Relaxed structures: Sr2TiOsO6

In Sr2TiOsO6, one O atom in 18 was replaced by N or F. All runs used one cell of 30 atoms, in which the atoms and the lattice relaxed.

N substituting for O in Sr2TiOsO6 (Fm-3m), 1 in 18, relaxed in r2SCAN:
{"group": "Fmm2", "cell": {"a": 7.853, "b": 23.558, "c": 7.836}, "sites": [["N", "4a", 0, 0, 0.5887], ["O", "4a", 0, 0, 0.0782], ["O", "8c", 0, 0.0832, 0.3339], ["O", "8c", 0, 0.0841, 0.8365], ["O", "8c", 0, 0.1664, 0.5862], ["O", "8c", 0, 0.1675, 0.0822], ["O", "8c", 0, 0.2496, 0.8333], ["O", "8d", 0.248, 0, 0.3324], ["O", "16e", 0.2491, 0.167, 0.8344], ["Os", "4a", 0, 0, 0.8185], ["Os", "8c", 0, 0.1668, 0.335], ["Sr", "8b", 0.25, 0.25, 0.0838], ["Sr", "16e", 0.2442, 0.0838, 0.0822], ["Ti", "4a", 0, 0, 0.3352], ["Ti", "8c", 0, 0.1671, 0.8332]]}

N substituting for O in Sr2TiOsO6 (Fm-3m), 1 in 18, relaxed in PBEsol:
{"group": "Fmm2", "cell": {"a": 7.813, "b": 23.422, "c": 7.808}, "sites": [["N", "4a", 0, 0, 0.5866], ["O", "4a", 0, 0, 0.0792], ["O", "8c", 0, 0.0834, 0.3333], ["O", "8c", 0, 0.0839, 0.8361], ["O", "8c", 0, 0.1663, 0.5853], ["O", "8c", 0, 0.1675, 0.0827], ["O", "8c", 0, 0.2497, 0.8332], ["O", "8d", 0.2491, 0, 0.3322], ["O", "16e", 0.2493, 0.1669, 0.8342], ["Os", "4a", 0, 0, 0.8204], ["Os", "8c", 0, 0.1666, 0.3347], ["Sr", "8b", 0.25, 0.25, 0.0837], ["Sr", "16e", 0.2449, 0.0832, 0.0826], ["Ti", "4a", 0, 0, 0.3377], ["Ti", "8c", 0, 0.1669, 0.8332]]}

F substituting for O in Sr2TiOsO6 (Fm-3m), 1 in 18, relaxed in r2SCAN:
30
Lattice="-2.7712 -2.7712 -3.9543 -2.765 -2.765 3.9456 -11.1074 5.5711 -0.0044" pbc="T T T"
Ti -2.801 -2.754 -3.948
Sr -5.554 -2.763 -1.97
O -2.789 -2.788 -1.982
Sr -8.265 -0.061 -1.999
O -5.542 0.026 -1.955
Sr -11.202 2.875 -1.998
O -10.863 0.277 -1.947
O -12.465 -1.325 -0.258
Ti -11.089 0.051 -0.144
O -4.179 -4.158 0.027
O -6.934 -4.149 -0.002
Os -2.782 -2.761 0.008
Os -8.33 -2.749 0.004
O -6.933 -1.356 -0.02
O -4.182 -1.363 0.003
O -1.389 -1.364 -0.015
O -9.74 -1.333 0.033
Ti -5.552 0.004 0.001
O -12.474 1.4 0.032
O -6.956 1.404 -0.004
O -4.191 1.391 0.032
O -9.736 4.185 -0.003
Os -8.335 2.806 0.078
O -9.754 1.387 0.372
Sr -5.561 -2.749 1.98
O -2.771 -2.738 1.995
F -11.385 -0.243 1.969
Sr -8.287 -0.019 1.971
O -5.587 0.016 1.968
Sr -11.159 2.854 1.971

F substituting for O in Sr2TiOsO6 (Fm-3m), 1 in 18, relaxed in PBEsol:
30
Lattice="-2.7584 -2.7582 -3.9319 -2.7523 -2.752 3.9233 -11.0581 5.5469 -0.0041" pbc="T T T"
Ti -2.786 -2.743 -3.927
O -2.778 -2.774 -1.968
Sr -5.527 -2.75 -1.96
Sr -8.224 -0.069 -1.989
Sr -11.163 2.866 -1.989
O -5.514 0.025 -1.947
O -10.816 0.27 -1.945
O -12.41 -1.32 -0.254
Ti -11.039 0.053 -0.141
O -6.905 -4.127 -0.006
O -4.16 -4.133 0.028
Os -8.292 -2.736 0.004
Os -2.77 -2.748 0.009
O -6.902 -1.353 -0.02
O -4.159 -1.359 0.006
O -1.385 -1.359 -0.016
O -9.692 -1.328 0.037
Ti -5.529 0.007 0.001
O -12.421 1.398 0.029
O -6.923 1.397 -0.006
O -4.169 1.386 0.032
O -9.693 4.171 0.002
Os -8.296 2.795 0.081
O -9.706 1.388 0.37
Sr -5.536 -2.735 1.968
O -2.756 -2.727 1.98
F -11.343 -0.244 1.97
Sr -8.244 -0.018 1.958
O -5.564 0.019 1.96
Sr -11.111 2.847 1.959
